Relaxed point defects in Ta5Rh (C2/m)

Each is one defect in a periodic cell, named by the atoms that it adds and removes. Nearby atoms may have rearranged, and its site needn't be the most stable one. Unless it was free, the lattice is the bulk crystal's, which may come from another functional.

One interstitial S atom (Rh12STa60), relaxed in r2SCAN with the lattice free:
73
Lattice="2.0807 9.9802 -6.114 -4.1614 0 12.2281 6.1408 0 12.2253" pbc="T T T"
Ta 2.055 4.994 -1.03
Ta 2.04 8.315 -1.041
Ta 0.001 0.023 0.006
Ta 3.114 6.642 1.029
Ta 1.012 1.652 2.046
Ta 1.052 4.927 2.03
Ta 1.065 8.315 2.018
Rh 4.109 8.315 3.057
Ta 2.076 3.299 4.075
Ta 2.074 6.624 4.08
Ta -0.026 1.655 5.084
Ta 0.002 4.923 5.128
Ta 5.105 6.642 5.085
Ta 0.008 8.315 5.145
Ta 3.068 1.658 6.109
Ta 3.07 4.991 6.119
Ta -2.08 6.626 6.12
Ta 3.071 8.315 6.115
Ta 1.033 0.007 7.143
Ta 6.163 4.994 7.143
Ta 1.039 3.327 7.165
Ta 1.03 6.645 7.177
Ta 6.178 8.315 7.155
Ta 4.064 0.025 8.147
Ta -1.029 1.722 8.144
Ta 4.062 3.349 8.153
Ta -1.069 4.996 8.16
Ta 4.082 6.662 8.156
Ta -1.093 8.315 8.163
Ta 4.082 9.967 8.156
Rh 2.029 1.668 9.171
Rh 2.029 5.015 9.171
Rh 7.18 6.614 9.169
Rh 2.029 8.315 9.171
Ta -0.006 0.025 10.194
Ta 5.086 1.722 10.197
Ta -0.005 3.349 10.189
Ta 5.126 4.996 10.181
Ta -0.025 6.662 10.185
Ta 5.15 8.315 10.179
Ta -0.025 9.967 10.185
Ta 3.024 0.007 11.199
Ta -2.079 1.726 11.242
Ta 3.018 3.327 11.177
Ta 3.027 6.645 11.164
Ta 0.989 1.658 12.233
Ta 6.139 3.324 12.226
Ta 0.987 4.991 12.223
Ta 6.137 6.626 12.222
Ta 0.986 8.315 12.226
Ta 4.055 4.923 13.213
Ta 4.049 8.315 13.196
Ta -1.051 0.004 13.291
Ta 4.083 1.655 13.257
Ta -1.041 3.322 13.279
Ta 1.981 3.299 14.267
Ta 1.983 6.624 14.261
Rh 5.099 0.035 15.283
Rh -0.052 1.634 15.285
Rh 5.099 3.253 15.283
Rh -0.052 4.981 15.285
Rh 5.099 6.138 15.283
S 5.099 8.315 15.283
Ta 3.045 1.652 16.295
Ta 3.005 4.927 16.311
Ta 2.992 8.315 16.323
Ta 0.947 0.004 17.278
Ta 0.937 3.322 17.291
Ta 4.056 0.023 18.336
Ta 4.059 3.324 18.34
Ta 1.975 1.726 19.327
Rh 3.018 0.511 21.397
Rh 3.018 3.396 21.397
